Relaxed structures from a DFT study of interstitial O in ZrO2 (P21/c)

They can include metastable forms and reference structures, such as a clean host or a free molecule. Learned potentials proposed many of the starting structures, and made any amorphous part.

A periodic cell (O97Zr48, charge +2), relaxed in HSE06:
145
Lattice="-4.2653 -10.3944 -5.2491 4.2653 -10.3944 5.2491 -11.1837 5.1972 5.2491" pbc="T T T"
Zr -3.354 -10.163 -3.724
O -4.942 -9.066 -2.77
O -4.466 -11.736 -2.512
O -4.477 -6.534 -2.512
O -2.595 -4.204 -1.852
O -2.623 -14.731 -1.805
O -7.757 -9.521 -1.843
O -2.612 -9.498 -1.844
Zr -6.043 -10.614 -1.524
Zr -6.083 -5.46 -1.54
Zr -3.804 -13.212 -1.084
Zr -8.963 -8.032 -1.103
Zr -3.805 -8.006 -1.099
O -2.075 -17.389 -0.862
O -7.241 -12.086 -0.78
O -2.091 -12.11 -0.8
O -12.397 -6.908 -0.788
O -7.252 -6.932 -0.804
O -2.103 -6.88 -0.779
O -0.165 -19.505 -0.146
O -5.377 -14.336 -0.11
O -0.228 -14.318 -0.12
O -10.535 -9.131 -0.116
O -5.363 -9.131 -0.125
O -0.227 -9.146 -0.116
O -5.424 -3.972 -0.123
O -10.54 -3.93 -0.108
O -0.255 -3.913 -0.11
O -4.906 -11.657 0.117
O -10.067 -6.462 0.122
O -4.922 -6.471 0.114
O -3.041 -3.484 0.722
O -3.067 -13.867 0.81
O -8.194 -8.701 0.784
O -3.026 -8.687 0.787
O -13.335 -3.47 0.808
O -8.215 -3.49 0.797
Zr -1.336 -17.972 1.093
Zr -6.473 -12.759 1.101
Zr -1.363 -12.784 1.083
Zr -11.629 -7.579 1.101
Zr -6.492 -7.579 1.099
Zr -1.333 -7.575 1.107
Zr -11.627 -2.371 1.123
Zr -6.52 -2.377 1.115
Zr -1.317 -2.437 1.172
Zr -4.263 -15.364 1.546
Zr 0.902 -15.361 1.519
Zr 0.878 -10.256 1.467
Zr -9.39 -10.178 1.523
Zr -4.239 -10.166 1.518
Zr -9.401 -4.981 1.533
Zr -4.252 -4.984 1.518
Zr 0.913 -4.991 1.537
Zr -4.243 0.204 1.527
O -2.533 -16.466 1.795
O -7.691 -11.301 1.848
O -2.517 -11.261 1.82
O -12.847 -6.088 1.821
O -7.689 -6.088 1.832
O -2.544 -6.087 1.835
O -7.702 -0.898 1.847
O -2.554 -0.962 1.853
O -0.709 -14.279 2.503
O -5.829 -14.249 2.518
O -10.971 -9.073 2.508
O -5.808 -9.053 2.503
O -0.543 -9.046 2.53
O -10.969 -3.862 2.518
O -5.817 -3.857 2.497
O -0.674 -3.852 2.521
O -5.825 1.317 2.509
O -5.361 -16.934 2.746
O -0.216 -11.75 2.73
O -10.509 -11.741 2.735
O -5.347 -11.718 2.744
O -10.52 -6.538 2.739
O -5.351 -6.522 2.736
O -5.365 -1.327 2.741
O -0.235 -6.498 2.761
O -10.522 -1.335 2.767
O -8.651 -14.705 3.416
O -3.509 -14.715 3.421
O -8.63 -9.497 3.407
O -3.47 -9.482 3.409
O -8.651 -4.306 3.445
O -3.484 -4.272 3.383
O -8.642 0.87 3.432
O 1.632 -9.735 3.641
Zr -6.926 -15.808 3.738
Zr -12.073 -10.612 3.716
Zr -6.912 -10.6 3.718
Zr -1.799 -10.616 3.724
Zr -12.09 -5.413 3.702
Zr -6.928 -5.405 3.718
Zr -1.819 -5.398 3.729
Zr -12.098 -0.205 3.726
Zr -6.926 -0.227 3.731
Zr 0.291 -13.291 4.127
Zr -9.831 -8.025 4.135
Zr -4.689 -8.004 4.144
Zr -4.689 -2.794 4.139
Zr -9.783 -13.165 4.159
Zr -4.703 -13.212 4.156
Zr 0.375 -7.894 4.222
Zr -9.851 -2.818 4.168
Zr -9.808 2.341 4.162
O -2.986 -12.104 4.446
O 2.009 -11.915 4.374
O -8.113 -12.073 4.482
O -8.133 -6.892 4.461
O -2.98 -6.897 4.468
O -8.137 -1.727 4.475
O 1.685 -10.594 4.787
O -6.258 -9.119 5.126
O -1.118 -9.145 5.135
O -6.248 -3.92 5.121
O -11.019 3.922 5.33
O -5.794 -11.652 5.378
O -0.682 -11.699 5.367
O -10.962 -11.638 5.358
O -10.947 -6.463 5.357
O -5.793 -6.453 5.352
O -0.657 -6.47 5.368
O -10.954 -1.261 5.385
O -5.8 -1.262 5.361
O -9.078 -8.682 6.027
O -3.905 -3.492 6.017
O -3.941 -8.688 6.051
O 1.161 -8.599 6.092
O -9.098 1.712 6.058
O -9.107 -3.502 6.152
Zr -7.366 -7.584 6.321
Zr -7.374 -2.373 6.337
Zr -2.239 -7.6 6.369
Zr -5.064 -4.971 6.722
Zr -5.14 -10.178 6.779
O -8.585 -11.272 7.1
O -8.516 -6.06 7.117
O -3.396 -6.08 7.075
O -8.56 -0.872 7.068
O -6.674 -3.876 7.736
O -6.702 -9.054 7.759
O -6.148 -6.555 7.97
Zr -7.515 -5.368 8.893

A periodic cell (O97Zr48), relaxed in HSE06:
145
Lattice="-4.2653 -10.3944 -5.2491 4.2653 -10.3944 5.2491 -11.1837 5.1972 5.2491" pbc="T T T"
Zr -3.362 -10.172 -3.721
O -4.934 -9.059 -2.748
O -4.479 -11.728 -2.505
O -4.479 -6.533 -2.507
O -2.619 -14.706 -1.817
O -7.756 -9.497 -1.836
O -2.604 -9.5 -1.832
O -2.607 -4.298 -1.837
Zr -6.047 -10.609 -1.526
Zr -6.05 -5.418 -1.536
Zr -3.816 -13.211 -1.1
Zr -8.963 -8.017 -1.102
Zr -3.804 -8.013 -1.098
O -2.08 -17.324 -0.833
O -7.244 -12.09 -0.783
O -2.104 -12.102 -0.797
O -12.395 -6.899 -0.797
O -7.252 -6.898 -0.8
O -2.103 -6.902 -0.792
O -0.226 -19.525 -0.118
O -5.381 -14.333 -0.123
O -0.229 -14.322 -0.121
O -10.533 -9.132 -0.116
O -5.374 -9.13 -0.122
O -0.2 -9.135 -0.111
O -10.532 -3.932 -0.126
O -5.373 -3.94 -0.13
O -0.227 -3.907 -0.125
O -4.915 -11.657 0.121
O -10.07 -6.467 0.109
O -4.92 -6.467 0.12
O -8.178 -3.52 0.737
O -3.059 -13.887 0.786
O -8.194 -8.698 0.775
O -3.037 -8.695 0.79
O -13.347 -3.493 0.789
O -3.045 -3.51 0.794
Zr -1.338 -17.975 1.09
Zr -6.488 -12.768 1.101
Zr -1.359 -12.785 1.096
Zr -11.636 -7.568 1.1
Zr -6.491 -7.579 1.093
Zr -1.322 -7.578 1.092
Zr -11.641 -2.378 1.099
Zr -6.494 -2.388 1.097
Zr -1.34 -2.383 1.108
Zr -4.253 -15.378 1.516
Zr 0.901 -15.374 1.522
Zr -9.396 -10.163 1.529
Zr -4.247 -10.171 1.525
Zr -9.397 -4.969 1.508
Zr -4.243 -4.989 1.523
Zr 0.916 -4.962 1.516
Zr -4.252 0.217 1.533
Zr 0.853 -10.244 1.603
O -2.535 -16.481 1.811
O -7.694 -11.286 1.837
O -2.546 -11.292 1.84
O -12.833 -6.081 1.833
O -7.701 -6.117 1.835
O -2.536 -6.11 1.839
O -2.549 -0.9 1.845
O -7.703 -0.919 1.855
O -5.82 -14.259 2.501
O -0.668 -14.257 2.499
O -5.819 -9.054 2.501
O -0.704 -9.077 2.529
O -10.952 -9.038 2.515
O -10.973 -3.864 2.509
O -5.802 -3.866 2.487
O -0.666 -3.869 2.504
O -5.831 1.326 2.514
O -5.362 -16.929 2.733
O -10.498 -11.739 2.744
O -5.365 -11.725 2.743
O -5.367 -6.527 2.749
O -0.191 -6.54 2.729
O -10.504 -1.353 2.748
O -0.225 -11.732 2.753
O -10.508 -6.516 2.751
O -5.367 -1.336 2.757
O -8.59 -4.23 3.289
O -8.648 -14.696 3.409
O -3.485 -14.694 3.391
O -8.625 -9.476 3.405
O -3.503 -9.501 3.423
O -3.476 -4.307 3.412
O -8.647 0.877 3.433
O 1.629 -9.577 3.47
Zr -6.935 -15.811 3.715
Zr -12.082 -10.596 3.72
Zr -6.933 -10.612 3.723
Zr -1.803 -10.608 3.739
Zr -12.082 -5.418 3.727
Zr -6.935 -5.401 3.703
Zr -1.772 -5.428 3.717
Zr -12.081 -0.211 3.724
Zr -6.939 -0.231 3.737
Zr -4.692 -13.218 4.138
Zr 0.463 -8.028 4.147
Zr -9.848 -2.824 4.147
Zr -4.672 -2.824 4.142
Zr -9.837 2.385 4.149
Zr -9.843 -13.215 4.153
Zr 0.461 -13.222 4.162
Zr -9.838 -8.006 4.154
Zr -4.699 -8.01 4.155
O -8.138 -12.092 4.462
O -2.995 -12.093 4.464
O 2.157 -12.107 4.503
O -2.985 -6.904 4.463
O -8.159 -6.846 4.488
O -8.145 -1.736 4.498
O -6.261 -9.13 5.126
O -1.117 -9.134 5.143
O -6.21 -3.927 5.11
O -10.99 -1.208 5.339
O -10.952 -11.656 5.368
O -5.804 -11.661 5.372
O -0.664 -11.665 5.379
O -10.972 -6.471 5.385
O -5.812 -6.462 5.372
O -0.648 -6.472 5.356
O -5.813 -1.262 5.382
O -10.953 3.939 5.371
O -8.793 -4.025 5.736
O -9.068 -8.718 6.016
O -3.933 -8.698 6.048
O 1.211 -8.682 6.045
O -3.919 -3.491 6.044
O -9.099 1.749 6.051
Zr -2.224 -7.582 6.346
Zr -7.38 -7.576 6.354
Zr -7.35 -2.357 6.369
O -9.448 -2.973 6.477
Zr -5.133 -10.182 6.776
Zr -5.13 -4.975 6.764
O -8.474 -0.744 7.043
O -8.573 -11.293 7.088
O -3.426 -6.092 7.077
O -8.633 -6.207 7.18
O -6.729 -3.868 7.744
O -6.699 -9.067 7.751
O -6.242 -6.53 7.992
Zr -7.816 -5.445 8.993

A periodic cell (O97Zr48, charge -2), relaxed in HSE06:
145
Lattice="-4.2653 -10.3944 -5.2491 4.2653 -10.3944 5.2491 -11.1837 5.1972 5.2491" pbc="T T T"
Zr -3.363 -10.174 -3.7
O -4.941 -9.063 -2.724
O -4.478 -11.729 -2.465
O -4.476 -6.534 -2.496
O -2.599 -14.695 -1.831
O -7.746 -9.465 -1.814
O -2.608 -9.504 -1.828
O -2.6 -4.278 -1.847
Zr -6.052 -10.611 -1.472
Zr -6.026 -5.399 -1.519
Zr -3.795 -13.222 -1.073
Zr -8.95 -8 -1.091
Zr -3.801 -8.01 -1.078
O -2.089 -17.319 -0.808
O -2.092 -12.089 -0.782
O -12.412 -6.896 -0.801
O -7.25 -6.876 -0.765
O -2.096 -6.904 -0.796
O -7.258 -12.09 -0.747
O -0.222 -9.15 -0.166
O -5.34 -3.902 -0.151
O -0.222 -19.548 -0.089
O -0.252 -14.358 -0.144
O -5.367 -14.34 -0.11
O -10.527 -9.123 -0.144
O -5.38 -9.112 -0.087
O -10.526 -3.934 -0.134
O -0.247 -3.912 -0.113
O -4.922 -11.661 0.14
O -10.081 -6.453 0.105
O -4.924 -6.45 0.135
O -3.036 -13.898 0.796
O -8.224 -8.661 0.832
O -3.034 -8.699 0.789
O -13.353 -3.506 0.793
O -8.198 -3.477 0.781
O -3.022 -3.533 0.792
Zr -1.34 -17.987 1.099
Zr -6.496 -12.789 1.109
Zr -1.324 -12.757 1.105
Zr -11.646 -7.572 1.078
Zr -1.295 -7.626 1.11
Zr -11.651 -2.378 1.094
Zr -6.48 -2.372 1.094
Zr -6.515 -7.532 1.153
Zr -1.358 -2.378 1.189
Zr -4.243 -15.384 1.523
Zr 0.891 -15.369 1.502
Zr -9.401 -10.205 1.504
Zr -4.261 -10.16 1.543
Zr -9.406 -4.957 1.509
Zr -4.252 -4.981 1.543
Zr 0.903 -4.974 1.522
Zr -4.241 0.21 1.536
O -2.543 -16.513 1.838
O -7.678 -11.289 1.813
O -2.576 -11.299 1.823
O -12.846 -6.1 1.835
O -2.527 -6.128 1.847
O -7.694 -6.017 1.822
O -7.695 -0.892 1.83
O -2.586 -0.94 1.982
O -5.808 -14.27 2.505
O -0.66 -14.267 2.473
O -10.977 -9.059 2.47
O -5.851 -9.063 2.521
O -0.647 -9.072 2.506
O -10.995 -3.855 2.477
O -0.654 -3.884 2.537
O -5.807 -3.849 2.501
O -5.801 1.333 2.489
O -5.356 -16.929 2.739
O -10.529 -11.755 2.734
O -0.281 -11.736 2.745
O -10.508 -6.529 2.721
O -0.181 -6.544 2.738
O -10.527 -1.316 2.745
O -5.374 -11.732 2.758
O -5.375 -6.523 2.76
O -5.361 -1.326 2.751
O 1.749 -9.518 3.334
O -8.647 -14.706 3.411
O -3.477 -14.697 3.409
O -8.739 -9.679 3.423
O -3.5 -9.483 3.403
O -8.696 -4.272 3.408
O -3.458 -4.295 3.412
O -8.639 0.904 3.413
Zr -6.939 -15.811 3.706
Zr -12.085 -10.628 3.717
Zr -6.947 -10.619 3.735
Zr -1.776 -10.593 3.693
Zr -12.062 -5.416 3.727
Zr -1.772 -5.449 3.719
Zr -12.093 -0.197 3.721
Zr -6.936 -0.224 3.711
Zr -7.071 -5.44 3.851
Zr -9.856 -13.235 4.144
Zr -4.68 -13.204 4.149
Zr 0.532 -13.147 4.13
Zr -9.836 -8.071 4.073
Zr 0.48 -8.074 4.092
O -7.971 -7.274 4.135
Zr -4.689 -2.833 4.143
Zr -9.859 2.373 4.134
Zr -4.739 -8 4.16
Zr -9.873 -2.781 4.155
O -8.126 -12.145 4.444
O -8.126 -1.708 4.439
O -2.987 -12.088 4.452
O -2.981 -6.91 4.459
O 2.05 -11.92 4.784
O -6.254 -9.168 5.143
O -1.091 -9.125 5.115
O -6.218 -3.89 5.128
O -10.91 -6.519 5.342
O -10.954 -11.683 5.373
O -5.812 -11.671 5.378
O -0.665 -11.642 5.382
O -5.741 -6.496 5.38
O -0.634 -6.476 5.358
O -5.81 -1.261 5.361
O -10.974 -1.231 5.359
O -10.954 3.902 5.407
O -8.136 -5.531 5.76
O 1.257 -8.755 5.995
O -9.097 -8.739 5.951
O -3.917 -8.705 6.036
O -3.919 -3.517 6.046
O -9.09 1.709 6.025
O -9.216 -3.278 6.108
Zr -2.224 -7.581 6.329
Zr -7.508 -7.473 6.292
Zr -7.394 -2.394 6.347
Zr -9.95 -5.134 6.693
Zr -5.158 -10.15 6.77
Zr -5.172 -4.99 6.766
O -8.585 -11.287 7.076
O -3.427 -6.099 7.081
O -8.546 -0.835 7.058
O -8.887 -6.708 7.647
O -6.704 -9.032 7.763
O -6.717 -3.866 7.766
O -6.281 -6.488 8.004
Zr -7.822 -5.504 9.055

A periodic cell (O97Zr48, charge +2), relaxed in DD-r2SCAN (20.6% exact exchange):
145
Lattice="-4.2734 -10.3983 -5.2344 4.2734 -10.3983 5.2344 -11.1317 5.1992 5.2344" pbc="T T T"
Zr -3.362 -10.173 -3.717
O -4.948 -9.068 -2.759
O -4.457 -11.742 -2.513
O -4.468 -6.538 -2.514
O -2.642 -14.762 -1.782
O -7.759 -9.545 -1.823
O -2.631 -9.526 -1.821
O -2.606 -4.218 -1.836
Zr -6.032 -10.614 -1.52
Zr -6.073 -5.459 -1.539
Zr -3.8 -13.213 -1.084
Zr -8.945 -8.03 -1.104
Zr -3.801 -8.005 -1.099
O -2.058 -17.418 -0.883
O -7.209 -12.115 -0.796
O -2.073 -12.14 -0.822
O -7.218 -6.959 -0.824
O -12.348 -6.937 -0.811
O -2.087 -6.903 -0.8
O -0.175 -19.516 -0.143
O -5.371 -14.344 -0.106
O -0.238 -14.327 -0.116
O -0.235 -9.15 -0.112
O -10.515 -9.138 -0.113
O -5.358 -9.136 -0.121
O -5.419 -3.975 -0.119
O -10.52 -3.935 -0.105
O -0.265 -3.916 -0.11
O -4.885 -11.66 0.107
O -10.032 -6.463 0.112
O -4.903 -6.471 0.105
O -3.044 -3.472 0.733
O -3.075 -13.849 0.826
O -8.188 -8.68 0.8
O -3.034 -8.667 0.803
O -8.209 -3.468 0.812
O -13.315 -3.448 0.824
Zr -1.327 -17.987 1.086
Zr -6.451 -12.769 1.097
Zr -1.355 -12.794 1.077
Zr -11.593 -7.588 1.095
Zr -6.47 -7.588 1.093
Zr -1.326 -7.583 1.101
Zr -11.591 -2.379 1.115
Zr -6.5 -2.384 1.11
Zr -1.312 -2.441 1.167
Zr -4.248 -15.377 1.537
Zr 0.902 -15.372 1.51
Zr 0.879 -10.264 1.46
Zr -9.361 -10.188 1.516
Zr -4.224 -10.176 1.511
Zr -9.372 -4.989 1.525
Zr -4.237 -4.993 1.512
Zr 0.913 -4.997 1.529
Zr -4.227 0.197 1.52
O -2.505 -16.454 1.767
O -7.645 -11.28 1.819
O -2.484 -11.24 1.79
O -12.787 -6.066 1.791
O -7.645 -6.068 1.804
O -2.515 -6.068 1.809
O -2.531 -0.951 1.839
O -7.658 -0.875 1.818
O -5.812 -14.254 2.514
O -0.707 -14.283 2.5
O -10.939 -9.074 2.504
O -5.791 -9.056 2.499
O -0.545 -9.052 2.525
O -10.937 -3.861 2.514
O -5.8 -3.857 2.493
O -0.672 -3.854 2.517
O -5.807 1.318 2.504
O -5.33 -16.944 2.729
O -0.197 -11.756 2.717
O -10.464 -11.747 2.719
O -5.315 -11.726 2.727
O -10.475 -6.543 2.722
O -5.321 -6.528 2.721
O -0.217 -6.505 2.743
O -10.476 -1.337 2.749
O -5.335 -1.331 2.727
O -8.635 -14.74 3.427
O -3.505 -14.746 3.428
O -8.612 -9.525 3.415
O -3.468 -9.512 3.418
O -3.481 -4.299 3.395
O -8.626 0.844 3.442
O -8.632 -4.331 3.451
O 1.63 -9.743 3.629
Zr -6.893 -15.81 3.724
Zr -12.027 -10.612 3.703
Zr -6.879 -10.6 3.705
Zr -1.779 -10.615 3.711
Zr -12.042 -5.411 3.69
Zr -6.895 -5.402 3.704
Zr -1.798 -5.397 3.717
Zr -12.048 -0.2 3.712
Zr -6.893 -0.222 3.719
Zr 0.301 -13.291 4.116
Zr -9.744 -13.166 4.143
Zr -4.676 -13.213 4.141
Zr -9.791 -8.024 4.12
Zr -4.663 -8.004 4.13
Zr -4.662 -2.791 4.126
Zr -9.768 2.347 4.146
Zr 0.393 -7.898 4.2
Zr -9.81 -2.814 4.152
O -8.055 -12.106 4.443
O -2.944 -12.137 4.408
O 2.02 -11.922 4.36
O -8.079 -6.917 4.426
O -2.937 -6.927 4.432
O -8.082 -1.751 4.44
O 1.691 -10.6 4.776
O -1.099 -9.151 5.122
O -6.229 -9.126 5.114
O -6.219 -3.925 5.11
O -0.658 -11.702 5.347
O -10.904 -11.643 5.334
O -10.891 -6.465 5.332
O -5.752 -6.454 5.329
O -0.628 -6.47 5.344
O -5.759 -1.26 5.339
O -10.964 3.924 5.306
O -5.752 -11.655 5.354
O -10.897 -1.259 5.36
O -9.047 -8.665 6.023
O -3.892 -3.466 6.022
O -3.926 -8.667 6.053
O 1.174 -8.596 6.081
O -9.071 1.739 6.059
O -9.073 -3.484 6.151
Zr -7.322 -7.593 6.3
Zr -2.208 -7.608 6.348
Zr -7.329 -2.38 6.317
Zr -5.027 -4.978 6.699
Zr -5.103 -10.188 6.757
O -3.341 -6.057 7.029
O -8.494 -0.848 7.024
O -8.519 -11.254 7.057
O -8.458 -6.05 7.083
O -6.662 -9.055 7.739
O -6.631 -3.872 7.715
O -6.099 -6.558 7.94
Zr -7.463 -5.366 8.867

A periodic cell (O97Zr48), relaxed in DD-r2SCAN (20.6% exact exchange):
145
Lattice="-4.2734 -10.3983 -5.2344 4.2734 -10.3983 5.2344 -11.1317 5.1992 5.2344" pbc="T T T"
Zr -3.369 -10.181 -3.708
O -4.938 -9.059 -2.731
O -4.469 -11.734 -2.502
O -4.47 -6.538 -2.504
O -2.638 -14.739 -1.788
O -7.761 -9.526 -1.808
O -2.622 -9.528 -1.803
O -2.626 -4.325 -1.808
Zr -6.035 -10.608 -1.52
Zr -6.038 -5.415 -1.53
Zr -3.811 -13.212 -1.096
Zr -8.944 -8.015 -1.098
Zr -3.799 -8.01 -1.092
O -2.059 -17.357 -0.851
O -7.209 -12.12 -0.802
O -2.082 -12.133 -0.814
O -12.347 -6.925 -0.812
O -7.218 -6.925 -0.818
O -2.081 -6.93 -0.809
O -0.235 -19.534 -0.108
O -5.375 -14.34 -0.115
O -0.237 -14.328 -0.112
O -10.512 -9.137 -0.107
O -5.367 -9.135 -0.113
O -0.202 -9.137 -0.102
O -10.512 -3.935 -0.119
O -5.367 -3.944 -0.12
O -0.234 -3.913 -0.115
O -4.894 -11.659 0.115
O -10.035 -6.466 0.104
O -4.899 -6.467 0.115
O -3.067 -13.865 0.808
O -8.187 -8.677 0.795
O -3.043 -8.673 0.81
O -13.325 -3.469 0.81
O -8.171 -3.496 0.755
O -3.054 -3.484 0.819
Zr -1.33 -17.987 1.09
Zr -6.464 -12.778 1.099
Zr -1.35 -12.795 1.097
Zr -11.599 -7.575 1.1
Zr -6.468 -7.587 1.091
Zr -1.312 -7.586 1.092
Zr -11.605 -2.382 1.095
Zr -6.471 -2.393 1.096
Zr -1.331 -2.39 1.108
Zr -4.237 -15.388 1.513
Zr 0.901 -15.384 1.52
Zr -9.367 -10.172 1.526
Zr -4.231 -10.179 1.521
Zr -9.367 -4.976 1.503
Zr -4.227 -4.996 1.521
Zr 0.919 -4.971 1.513
Zr -4.236 0.213 1.53
Zr 0.857 -10.25 1.602
O -2.502 -16.46 1.785
O -7.649 -11.266 1.812
O -2.515 -11.271 1.815
O -12.772 -6.057 1.81
O -7.656 -6.095 1.811
O -2.505 -6.087 1.814
O -7.662 -0.899 1.835
O -2.516 -0.872 1.818
O -5.802 -14.262 2.501
O -0.665 -14.261 2.501
O -5.801 -9.055 2.501
O -0.701 -9.078 2.53
O -10.919 -9.037 2.517
O -10.941 -3.861 2.509
O -5.784 -3.865 2.489
O -0.661 -3.869 2.505
O -5.813 1.329 2.515
O -5.331 -16.937 2.721
O -10.452 -11.745 2.732
O -5.333 -11.731 2.73
O -0.211 -11.741 2.743
O -10.46 -6.519 2.74
O -5.336 -6.531 2.737
O -0.174 -6.545 2.717
O -10.458 -1.353 2.732
O -5.337 -1.337 2.745
O -8.568 -4.25 3.299
O -8.63 -14.725 3.422
O -3.481 -14.724 3.404
O -8.605 -9.501 3.417
O -3.5 -9.529 3.436
O -3.473 -4.333 3.427
O -8.627 0.858 3.444
O 1.612 -9.613 3.497
Zr -6.901 -15.811 3.706
Zr -12.032 -10.595 3.712
Zr -6.898 -10.61 3.713
Zr -1.783 -10.606 3.732
Zr -12.033 -5.414 3.72
Zr -6.9 -5.397 3.696
Zr -1.752 -5.424 3.708
Zr -12.032 -0.205 3.715
Zr -6.907 -0.225 3.729
Zr -9.803 -13.215 4.143
Zr -4.665 -13.217 4.127
Zr -9.798 -8.003 4.146
Zr -4.672 -8.008 4.144
Zr 0.478 -8.026 4.136
Zr -9.811 -2.819 4.13
Zr -4.646 -2.819 4.133
Zr -9.796 2.391 4.139
Zr 0.473 -13.221 4.154
O -8.083 -12.119 4.429
O -2.952 -12.121 4.432
O -2.943 -6.931 4.431
O 2.188 -12.143 4.471
O -8.106 -6.865 4.461
O -8.102 -1.747 4.478
O -6.233 -9.134 5.119
O -1.102 -9.139 5.137
O -6.182 -3.928 5.104
O -10.895 -11.657 5.348
O -5.761 -11.661 5.35
O -0.619 -6.471 5.336
O -10.928 -1.209 5.318
O -0.635 -11.667 5.36
O -10.914 -6.468 5.368
O -5.769 -6.461 5.353
O -5.771 -1.262 5.361
O -10.894 3.943 5.353
O -8.754 -3.996 5.727
O -9.037 -8.697 6.022
O -3.916 -8.678 6.052
O 1.21 -8.656 6.055
O -3.904 -3.466 6.051
O -9.068 1.775 6.059
Zr -7.334 -7.582 6.339
Zr -2.193 -7.59 6.33
Zr -7.309 -2.363 6.352
O -9.407 -2.971 6.514
Zr -5.093 -4.981 6.748
Zr -5.096 -10.189 6.759
O -8.506 -11.272 7.049
O -3.374 -6.07 7.039
O -8.406 -0.722 7.006
O -8.568 -6.185 7.147
O -6.659 -9.067 7.737
O -6.692 -3.868 7.731
O -6.188 -6.535 7.966
Zr -7.76 -5.442 8.974

A periodic cell (O97Zr48, charge -2), relaxed in DD-r2SCAN (20.6% exact exchange):
145
Lattice="-4.2734 -10.3983 -5.2344 4.2734 -10.3983 5.2344 -11.1317 5.1992 5.2344" pbc="T T T"
Zr -3.371 -10.18 -3.691
O -4.948 -9.061 -2.712
O -4.469 -11.731 -2.465
O -4.467 -6.533 -2.497
O -2.616 -14.721 -1.811
O -7.75 -9.487 -1.789
O -2.625 -9.525 -1.807
O -2.611 -4.288 -1.834
Zr -6.043 -10.608 -1.466
Zr -6.013 -5.39 -1.516
Zr -3.794 -13.221 -1.073
Zr -8.932 -7.995 -1.09
Zr -3.8 -8.004 -1.077
O -2.073 -17.342 -0.825
O -7.228 -12.114 -0.76
O -2.079 -12.114 -0.803
O -12.367 -6.922 -0.822
O -7.22 -6.895 -0.782
O -2.082 -6.923 -0.815
O -0.23 -9.158 -0.158
O -5.33 -3.898 -0.151
O -0.231 -19.556 -0.086
O -0.262 -14.362 -0.143
O -5.364 -14.345 -0.105
O -10.508 -9.127 -0.14
O -5.377 -9.112 -0.081
O -10.507 -3.935 -0.13
O -0.258 -3.911 -0.11
O -4.902 -11.661 0.133
O -10.049 -6.451 0.096
O -4.905 -6.447 0.126
O -3.043 -13.882 0.808
O -3.04 -8.679 0.802
O -8.219 -8.639 0.848
O -13.331 -3.481 0.807
O -8.19 -3.455 0.791
O -3.023 -3.513 0.799
Zr -1.332 -17.996 1.094
Zr -6.475 -12.795 1.106
Zr -1.319 -12.765 1.097
Zr -11.61 -7.579 1.072
Zr -1.29 -7.63 1.104
Zr -6.496 -7.537 1.149
Zr -11.615 -2.382 1.088
Zr -6.457 -2.378 1.085
Zr -1.349 -2.379 1.188
Zr -4.229 -15.394 1.516
Zr 0.891 -15.376 1.492
Zr -9.374 -10.212 1.495
Zr -4.248 -10.166 1.536
Zr -9.378 -4.962 1.501
Zr -4.237 -4.982 1.533
Zr 0.902 -4.98 1.515
Zr -4.226 0.205 1.53
O -2.516 -16.497 1.813
O -7.636 -11.264 1.786
O -2.553 -11.282 1.796
O -12.789 -6.077 1.807
O -2.503 -6.107 1.822
O -7.652 -5.996 1.796
O -7.654 -0.871 1.805
O -2.563 -0.922 1.972
O -5.792 -14.271 2.503
O -0.654 -14.264 2.466
O -10.946 -9.06 2.466
O -5.834 -9.061 2.518
O -0.643 -9.072 2.5
O -10.964 -3.852 2.475
O -5.795 -3.851 2.498
O -0.651 -3.882 2.535
O -5.785 1.335 2.485
O -5.327 -16.936 2.722
O -10.485 -11.762 2.715
O -5.346 -11.735 2.743
O -0.269 -11.73 2.724
O -10.465 -6.531 2.703
O -5.345 -6.524 2.744
O -0.168 -6.546 2.722
O -10.482 -1.318 2.729
O -5.332 -1.329 2.734
O 1.742 -9.533 3.332
O -8.63 -14.735 3.421
O -3.471 -14.719 3.414
O -8.719 -9.696 3.425
O -3.494 -9.503 3.408
O -8.676 -4.292 3.409
O -3.452 -4.311 3.416
O -8.622 0.88 3.423
Zr -6.907 -15.81 3.694
Zr -12.036 -10.625 3.702
Zr -6.917 -10.613 3.723
Zr -1.76 -10.589 3.681
Zr -12.016 -5.412 3.714
Zr -1.755 -5.444 3.707
Zr -12.045 -0.19 3.707
Zr -6.904 -0.22 3.698
Zr -7.033 -5.433 3.835
Zr -9.816 -13.233 4.129
Zr -4.656 -13.201 4.135
Zr 0.56 -13.13 4.105
Zr -9.793 -8.066 4.056
Zr 0.492 -8.068 4.078
Zr -4.713 -7.996 4.146
O -7.925 -7.275 4.105
Zr -9.833 -2.78 4.141
Zr -4.664 -2.826 4.13
Zr -9.819 2.38 4.121
O -8.074 -12.168 4.408
O -2.951 -12.109 4.419
O -2.945 -6.93 4.428
O -8.075 -1.733 4.407
O 2.065 -11.912 4.779
O -6.228 -9.167 5.134
O -1.077 -9.127 5.103
O -6.187 -3.891 5.116
O -10.898 -11.683 5.348
O -10.856 -6.521 5.317
O -0.606 -6.476 5.334
O -5.771 -1.259 5.337
O -10.919 -1.228 5.335
O -5.773 -11.67 5.354
O -0.639 -11.641 5.355
O -5.703 -6.493 5.357
O -10.895 3.907 5.382
O -8.092 -5.538 5.756
O -9.057 -8.732 5.933
O -3.899 -8.686 6.035
O 1.262 -8.74 5.992
O -3.905 -3.493 6.05
O -9.06 1.733 6.025
O -9.179 -3.275 6.102
Zr -2.194 -7.588 6.309
Zr -7.463 -7.483 6.276
Zr -7.354 -2.403 6.326
Zr -5.12 -10.159 6.749
Zr -9.912 -5.142 6.678
Zr -5.134 -4.995 6.744
O -8.521 -11.269 7.036
O -3.378 -6.078 7.04
O -8.484 -0.817 7.016
O -8.848 -6.73 7.637
O -6.665 -9.033 7.743
O -6.681 -3.868 7.748
O -6.233 -6.493 7.971
Zr -7.764 -5.498 9.025
